Relaxed crystal structures

MnPt6In (Fm-3m), relaxed in r2SCAN:
{"group": "Fm-3m", "cell": {"a": 7.937}, "sites": [["Mn", "4a", 0, 0, 0], ["Pt", "24d", 0, 0.25, 0.25], ["In", "4b", 0.5, 0.5, 0.5]]}

Pd2MnIn (Fm-3m), relaxed in r2SCAN:
{"group": "Fm-3m", "cell": {"a": 6.376}, "sites": [["Mn", "4a", 0, 0, 0], ["In", "4b", 0.5, 0.5, 0.5], ["Pd", "8c", 0.25, 0.25, 0.25]]}

Pd2MnIn (I4/mmm), relaxed in PBE:
{"group": "I4/mmm", "cell": {"a": 4.638, "c": 6.138}, "sites": [["Pd", "4d", 0, 0.5, 0.25], ["Mn", "2a", 0, 0, 0], ["In", "2b", 0, 0, 0.5]]}

YMnIn (Imma), relaxed in r2SCAN:
{"group": "Imma", "cell": {"a": 5.983, "b": 5.614, "c": 8.098}, "sites": [["Mn", "4a", 0, 0, 0], ["In", "4d", 0.25, 0.25, 0.75], ["Y", "4e", 0, 0.25, 0.37]]}

ScMnIn (Imma), relaxed in r2SCAN:
{"group": "Imma", "cell": {"a": 5.791, "b": 5.39, "c": 7.81}, "sites": [["Mn", "4a", 0, 0, 0], ["In", "4d", 0.25, 0.25, 0.75], ["Sc", "4e", 0, 0.25, 0.3683]]}

Mn3In (P63/mmc), relaxed in r2SCAN:
{"group": "P6_3/mmc", "cell": {"a": 5.818, "c": 4.583}, "sites": [["Mn", "6h", 0.8396, 0.6792, 0.25], ["In", "2c", "1/3", "2/3", 0.25]]}

Mn4Ni2In (P4/mmm), relaxed in r2SCAN:
{"group": "P4/mmm", "cell": {"a": 3.69, "c": 7.92}, "sites": [["Mn", "4i", 0, 0.5, 0.2208], ["Ni", "1a", 0, 0, 0], ["Ni", "1c", 0.5, 0.5, 0], ["In", "1b", 0, 0, 0.5]]}

Mn2IrIn (P4/mmm), relaxed in r2SCAN:
{"group": "P4/mmm", "cell": {"a": 2.961, "c": 7.492}, "sites": [["Mn", "2g", 0, 0, 0.2125], ["Ir", "1c", 0.5, 0.5, 0], ["In", "1d", 0.5, 0.5, 0.5]]}

Mn2Pt3In2 (Cmm2), relaxed in r2SCAN:
{"group": "Cmm2", "cell": {"a": 5.977, "b": 6.694, "c": 6.293}, "sites": [["Mn", "4c", 0.25, 0.25, 0], ["Pt", "2a", 0, 0, 0.228], ["Pt", "2a", 0, 0, 0.7687], ["Pt", "2b", 0, 0.5, 0.7548], ["In", "4c", 0.25, 0.25, 0.4824]]}

LaMnIn (Imma), relaxed in r2SCAN:
{"group": "Imma", "cell": {"a": 6.207, "b": 5.804, "c": 8.342}, "sites": [["Mn", "4a", 0, 0, 0], ["In", "4d", 0.25, 0.25, 0.75], ["La", "4e", 0, 0.25, 0.3759]]}

MnPtIn (P63/mmc), relaxed in r2SCAN:
{"group": "P6_3/mmc", "cell": {"a": 4.591, "c": 5.718}, "sites": [["Mn", "2a", 0, 0, 0], ["In", "2c", "1/3", "2/3", 0.25], ["Pt", "2d", "1/3", "2/3", 0.75]]}
